Relaxed surfaces of In7AlAs8 (F-43m)

Miller indices refer to the conventional cell with roughly a = 12.3 Å. A slab's termination, or an adsorbate's site, needn't be the most stable one. Unless it was free, the lattice is the bulk crystal's, which may come from another functional.

A (210) slab (4 Al, 32 As and 28 In atoms), relaxed in r2SCAN+rVV10 with the first 20 atoms held:
64
Lattice="12.0546 0 0 -6.0273 13.4774 0 0 0 25.122" pbc="T T F"
As 4.585 11.427 11.126
As 7.469 4.63 11.242
As 1.507 4.717 11.213
As -1.507 11.456 11.213
In 0 2.695 11.887
Al 6.027 2.695 11.887
In -3.014 9.427 11.883
In 3.014 9.442 11.891
As 7.469 0.761 12.532
As 1.507 0.674 12.561
As -1.442 7.442 12.648
As 4.52 7.413 12.561
In 3.014 5.387 13.242
In 9.041 5.395 13.227
In 0.008 12.13 13.235
In 6.019 12.13 13.235
As 4.585 3.34 13.822
As -1.507 3.369 13.909
As 1.442 10.021 13.938
As -4.52 10.108 13.909
In 11.583 0.233 7.206
In 5.679 0.323 7.392
As -2.259 10.919 7.385
As 4.072 10.825 7.493
As 4.718 6.111 8.195
As 2.15 12.366 8.219
As -1.415 6.174 8.255
In -2.698 8.48 8.348
In 3.446 8.399 8.375
As -4.118 12.316 8.393
In -0.003 10.914 9.122
Al 6.031 10.848 9.24
In 9.431 4.229 9.533
In 3.472 4.257 9.549
As 10.737 1.964 9.66
As 4.781 1.994 9.829
As 1.371 8.777 9.866
As 7.313 8.829 9.902
In 3.045 0.045 10.514
In 9.075 0.035 10.494
In -0.075 6.706 10.493
In 5.975 6.674 10.482
Al 0.074 8.076 14.536
In 8.948 1.405 14.628
In 2.936 1.405 14.671
In 6.021 8.111 14.686
As -1.661 12.758 15.237
As 4.336 12.793 15.22
As 1.596 6.233 15.35
As 7.69 6.088 15.451
In 6.484 3.731 15.614
In 0.26 3.954 15.783
In 3.022 10.594 15.966
In -3.091 10.666 16.025
As -1.023 9.007 16.617
Al -5.788 13.183 16.596
In 0.384 12.981 16.795
As 1.475 1.842 16.861
In -1.828 6.162 16.854
As 7.704 1.835 16.955
As 5.138 9.256 16.964
As 0.786 10.448 17.717
As 6.834 11.03 17.675
In 2.553 7.814 17.853

A (210) slab (4 Al, 32 As and 28 In atoms), relaxed in r2SCAN+rVV10 with the first 24 atoms held:
64
Lattice="12.0546 0 0 -6.0273 13.4774 0 0 0 25.0351" pbc="T T F"
As 4.585 8.731 11.04
As 1.507 2.022 11.126
As -1.507 8.76 11.126
As 7.469 1.935 11.155
In 0 0 11.8
Al 6.027 0 11.8
In 3.014 6.746 11.804
In 9.041 6.731 11.797
As 1.442 11.543 12.445
As 4.52 4.717 12.474
As -4.52 11.456 12.474
As -1.442 4.746 12.561
In 9.041 2.699 13.14
In 0.008 9.434 13.148
In 6.019 9.434 13.148
In 3.014 2.692 13.156
As 4.585 0.645 13.735
As 10.548 0.674 13.822
As 7.534 7.413 13.822
As 1.442 7.326 13.851
Al 0 5.391 14.496
In 6.027 5.391 14.496
In -3.014 12.137 14.5
In 3.014 12.122 14.492
In 5.491 11.357 7.048
As 3.963 8.335 7.3
As 4.788 3.509 8.083
As 2.068 9.833 8.148
As -4.411 9.917 8.144
As -1.399 3.175 8.183
In 3.556 5.856 8.207
In 1.029 12.781 8.319
In 8.875 4.868 8.626
Al 5.891 8.526 8.986
In 9.281 1.218 9.365
In 3.479 1.675 9.434
In 0.462 8.325 9.507
As 4.816 12.656 9.591
As 1.462 5.955 9.73
As 7.232 6.345 9.789
As -1.349 12.806 9.799
In -3.185 10.753 10.288
In -0.109 3.968 10.446
In 5.978 4.033 10.417
In 3.114 10.832 10.481
As 4.306 9.986 15.148
As 1.422 3.439 15.216
As 7.602 3.471 15.205
As -1.404 10.126 15.29
In 6.569 1.086 15.472
In 0.027 1.152 15.912
In -3.082 8.166 15.885
In 3 7.716 15.954
As -1.245 6.178 16.45
Al 6.286 10.474 16.453
As -4.487 12.551 16.663
In 9.728 3.703 16.809
As 5.202 6.473 16.846
As 2.197 13.167 16.901
In 0.761 9.935 17.114
As 6.847 8.323 17.515
As 10.024 1.28 17.715
In 2.585 4.714 17.666
As 0.713 7.111 17.669

A (110) slab (5 Al, 40 As and 35 In atoms), relaxed in r2SCAN+rVV10 with the first 32 atoms held:
80
Lattice="8.5239 0 0 0 12.0546 0 0 0 33.6102" pbc="T T F"
As 4.262 1.442 13.471
As 0 1.507 13.563
In 2.137 3.014 13.569
In 6.387 3.014 13.569
As 4.262 7.534 13.563
In 2.125 9.041 13.557
In 6.399 9.041 13.557
As 0 7.469 13.654
In 0 0 15.694
In 4.262 0.008 15.694
As 2.039 4.585 15.694
As 6.484 4.585 15.694
Al 0 6.027 15.694
In 4.262 6.019 15.694
As 2.131 10.548 15.694
As 6.393 10.548 15.694
As 0 7.469 17.733
As 0 1.507 17.825
In 2.137 3.014 17.819
In 6.387 3.014 17.819
As 4.262 7.534 17.825
In 2.125 9.041 17.831
In 6.399 9.041 17.831
As 4.262 1.442 17.916
Al 4.262 0 19.956
As 2.131 4.52 19.956
As 6.393 4.52 19.956
In 0 6.036 19.956
In 4.262 6.027 19.956
As 2.222 10.612 19.956
As 6.301 10.612 19.956
In 0 12.046 19.956
As 2.141 10.323 6.829
As 6.383 10.323 6.829
As 2.003 4.426 6.963
As 6.521 4.426 6.963
In 4.262 5.6 7.614
In 0 11.601 7.556
In 4.262 11.603 7.629
Al 0 5.6 7.758
In 2.132 3.004 9.199
In 6.392 3.004 9.199
In 2.13 9.084 9.18
In 6.394 9.084 9.18
As 0 1.479 9.289
As 0 7.51 9.279
As 4.262 7.563 9.311
As 4.262 1.437 9.439
As 2.133 4.482 11.398
As 6.391 4.482 11.398
In 4.262 6.016 11.444
As 2.224 10.585 11.401
As 6.3 10.585 11.401
In 0 6.009 11.473
In 0 12.028 11.45
Al 4.262 12.036 11.467
As 4.262 1.382 22.018
In 2.139 2.96 22.046
In 6.385 2.96 22.046
As 4.262 7.514 22.13
In 2.137 9.056 22.078
In 6.387 9.056 22.078
As 0 1.436 22.154
As 0 7.491 22.155
As 2.035 4.6 24.127
As 6.489 4.6 24.127
Al 0 6.033 24.189
In 4.262 0.038 24.336
In 4.262 6.02 24.325
As 2.134 10.544 24.267
As 6.389 10.544 24.267
In 0 0.018 24.411
In 2.088 2.675 25.879
In 6.435 2.675 25.879
In 2.136 8.501 25.875
In 6.388 8.501 25.875
As 0 7.109 26.402
As 4.262 1.428 26.59
As 0 1.361 26.699
As 4.262 7.245 26.684
